Relaxed surfaces of RhFe3La2Ge4 (P-4m2)

Miller indices refer to the conventional cell with roughly a = 4.1 Å, c = 10.8 Å. A slab's termination, or an adsorbate's site, needn't be the most stable one. Unless it was free, the lattice is the bulk crystal's, which may come from another functional.

A (001) slab (6 Fe, 8 Ge, 4 La and 2 Rh atoms), relaxed in r2SCAN with the first 10 atoms held:
20
Lattice="5.8309 0 0 0 5.9881 0 0 0 24.8613" pbc="T T F"
Ge 1.458 1.497 10.423
Ge 4.373 4.491 10.423
La 4.373 1.497 11.791
La 1.458 4.491 11.791
Ge 1.458 1.497 13.123
Ge 4.373 4.491 13.123
Fe 0 0 14.416
Fe 2.915 0 14.416
Fe 0 2.994 14.416
Fe 2.915 2.994 14.416
Ge 4.373 1.497 8.063
Ge 1.458 4.491 8.063
Rh 0 0 9.233
Fe 2.915 0 9.201
Fe 0 2.994 9.201
Rh 2.915 2.994 9.233
Ge 4.373 1.497 15.788
Ge 1.458 4.491 15.788
La 1.458 1.497 16.718
La 4.373 4.491 16.718

A (001) slab (12 Fe, 16 Ge, 8 La and 4 Rh atoms, net moment 0.1 μB), relaxed in r2SCAN with the first 12 atoms held:
40
Lattice="5.9881 0 0 0 11.6618 0 0 0 26.2292" pbc="T T F"
Ge 1.497 1.458 11.739
Ge 4.491 4.373 11.739
Ge 1.497 7.289 11.739
Ge 4.491 10.204 11.739
La 4.491 1.458 13.07
La 1.497 4.373 13.07
La 4.491 7.289 13.07
La 1.497 10.204 13.07
Ge 1.497 1.458 14.438
Ge 4.491 4.373 14.438
Ge 1.497 7.289 14.438
Ge 4.491 10.204 14.438
La 1.488 1.36 8.105
La 4.5 4.47 8.105
Ge 4.488 1.518 8.951
Ge 1.501 4.313 8.951
Ge 4.495 7.233 9.387
Ge 1.493 10.259 9.387
Fe 3.094 0.112 10.416
Fe 0 2.915 10.425
Fe 2.994 2.915 10.431
Fe 2.894 5.719 10.416
Fe 5.893 0.137 10.452
Fe 0.095 5.694 10.452
Fe 0 8.746 10.462
Fe 2.994 8.746 10.491
Rh 2.994 2.915 15.648
Fe 0 2.915 15.697
Fe 3.113 5.906 15.723
Rh 5.961 5.866 15.718
Fe 0 8.746 15.715
Rh 0.027 11.626 15.718
Fe 2.875 11.587 15.723
Rh 2.994 8.746 15.76
Ge 4.459 1.461 16.874
Ge 1.529 4.37 16.874
Ge 4.525 7.311 17.16
Ge 1.463 10.182 17.16
La 1.513 7.207 18.009
La 4.475 10.286 18.009

A (103) slab (24 Fe, 32 Ge, 16 La and 8 Rh atoms), relaxed in r2SCAN with the first 40 atoms held:
80
Lattice="8.358 0 0 3.8456 16.4072 0 0 0 25.0766" pbc="T T F"
Fe 4.179 3.417 10.516
Fe 8.358 3.417 10.516
Fe 6.102 11.621 10.516
Fe 10.281 11.621 10.516
Ge 4.235 0.987 10.876
Ge 8.414 0.987 10.876
Ge 6.157 9.185 10.87
Ge 10.336 9.185 10.87
La 4.123 6.707 11.173
La 8.302 6.707 11.173
La 6.046 14.939 11.207
La 10.225 14.939 11.207
Ge 2.09 4.252 11.504
Ge 6.269 4.252 11.504
Ge 4.012 12.461 11.51
Ge 8.191 12.461 11.51
Fe 2.145 1.822 11.864
Fe 6.324 1.822 11.864
Rh 4.068 10.025 11.864
Rh 8.247 10.025 11.864
Fe 0.111 0.226 13.212
Fe 4.29 0.226 13.212
Fe 2.034 8.43 13.212
Fe 6.213 8.43 13.212
Ge 2.09 5.994 13.566
Ge 6.269 5.994 13.566
Ge 4.012 14.203 13.572
Ge 8.191 14.203 13.572
La 4.235 3.516 13.869
La 8.414 3.516 13.869
La 6.157 11.748 13.903
La 10.336 11.748 13.903
Ge 2.201 1.061 14.2
Ge 6.38 1.061 14.2
Ge 4.123 9.27 14.207
Ge 8.302 9.27 14.207
Rh 4.179 6.834 14.56
Rh 8.358 6.834 14.56
Fe 6.102 15.038 14.56
Fe 10.281 15.038 14.56
Ge 4.242 4.044 8.167
Ge 8.421 4.044 8.167
Fe 4.067 6.426 8.238
Fe 8.246 6.426 8.238
Ge 6.075 12.258 8.155
Ge 10.254 12.258 8.155
Fe 6.037 14.64 8.248
Fe 10.216 14.64 8.248
La 4.033 10.002 8.534
La 8.212 10.002 8.534
La 2.134 1.753 8.575
La 6.313 1.753 8.575
Ge 1.972 7.596 8.718
Ge 6.151 7.596 8.718
Ge 3.938 15.754 8.703
Ge 8.118 15.754 8.703
Fe 2.156 5.084 9.071
Fe 6.335 5.084 9.071
Rh 3.968 13.239 9.178
Rh 8.147 13.239 9.178
Fe 2.133 5.271 15.924
Fe 6.312 5.271 15.924
Fe 3.937 13.387 15.986
Fe 8.116 13.387 15.986
Ge 4.135 10.902 16.376
Ge 8.314 10.902 16.376
La 0.12 0.323 16.532
La 4.299 0.323 16.532
Ge 2.173 2.639 16.52
Ge 6.352 2.639 16.52
La 2.067 8.537 16.57
La 6.246 8.537 16.57
Rh 4.251 3.887 16.657
Rh 8.43 3.887 16.657
Fe 6.211 12.062 16.872
Fe 10.39 12.062 16.872
Ge 6.041 14.434 16.907
Ge 10.22 14.434 16.907
Ge 4.198 6.287 16.979
Ge 8.377 6.287 16.979

A (102) slab (24 Fe, 32 Ge, 16 La and 8 Rh atoms, net moment 0.7 μB), relaxed in r2SCAN with the first 28 atoms held:
80
Lattice="8.358 0 0 -0.2223 13.4884 0 0 0 28.7722" pbc="T T F"
Fe 0.111 1.569 12.739
Fe 4.29 1.569 12.739
La 0.056 4.924 12.726
La 4.235 4.924 12.726
Rh 0 8.313 12.739
Rh 4.179 8.313 12.739
Ge 2.201 2.584 13.541
Ge 6.38 2.584 13.541
Ge -0.056 12.748 13.578
Ge 4.123 12.748 13.578
Fe 2.256 0.275 14.379
Fe 6.435 0.275 14.379
Fe 2.145 7.019 14.379
Fe 6.324 7.019 14.379
La 2.09 10.409 14.393
La 6.269 10.409 14.393
Ge 2.201 4.704 15.213
Ge 6.38 4.704 15.213
Ge 0.056 8.041 15.186
Ge 4.235 8.041 15.186
La 0.167 2.336 16.005
La 4.346 2.336 16.005
Rh 0.111 5.725 16.019
Rh 4.29 5.725 16.019
Fe 0 12.47 16.019
Fe 4.179 12.47 16.019
Ge 2.09 13.485 16.82
Ge 6.269 13.485 16.82
La 6.402 2.14 8.13
Fe 2.012 12.114 8.238
Fe 6.198 12.146 8.235
Ge -0.058 13.311 8.511
Ge 4.086 13.291 8.535
Ge 2.042 9.734 8.702
Ge 6.212 9.8 8.697
La -0.027 7.622 9.494
La 4.166 7.618 9.496
Rh -0.044 10.946 9.454
Rh 4.101 10.939 9.458
Fe -0.032 4.031 9.893
Fe 4.152 4.065 9.876
Ge 6.246 5.247 10.025
Ge 2.061 5.278 10.12
Ge 0.201 1.703 10.298
Ge 4.299 1.728 10.317
Fe 6.448 2.899 10.991
Fe 2.215 2.917 11.052
Fe 2.032 9.623 11.149
Fe 6.214 9.636 11.14
La 2.018 12.961 11.113
La 6.2 12.963 11.132
Ge 2.093 7.281 11.918
Ge 6.276 7.301 11.92
Ge -0.049 10.62 11.89
Ge 4.125 10.621 11.893
Ge 4.294 10.15 16.908
Ge 0.116 10.153 16.912
La 2.206 7.818 17.642
Fe 2.232 11.196 17.575
Fe 6.407 11.192 17.579
Fe 2.245 4.379 17.682
Fe 6.421 4.382 17.675
La 6.387 7.838 17.688
Ge 0.087 5.575 18.462
Ge 4.365 5.588 18.462
Ge 6.475 2 18.748
Rh 0.243 3.198 18.816
Rh 4.332 3.199 18.787
Ge 2.296 1.925 18.894
La 0.008 13.178 19.225
La 4.209 13.178 19.231
Fe -0.013 9.768 19.419
Fe 4.151 9.765 19.421
Ge 6.266 10.948 20.003
Ge 2.08 10.979 20.005
Ge 0.202 7.402 20.243
Ge 4.322 7.395 20.24
Fe 2.257 8.652 20.535
La 2.241 4.976 20.59
Fe 6.446 8.599 20.552
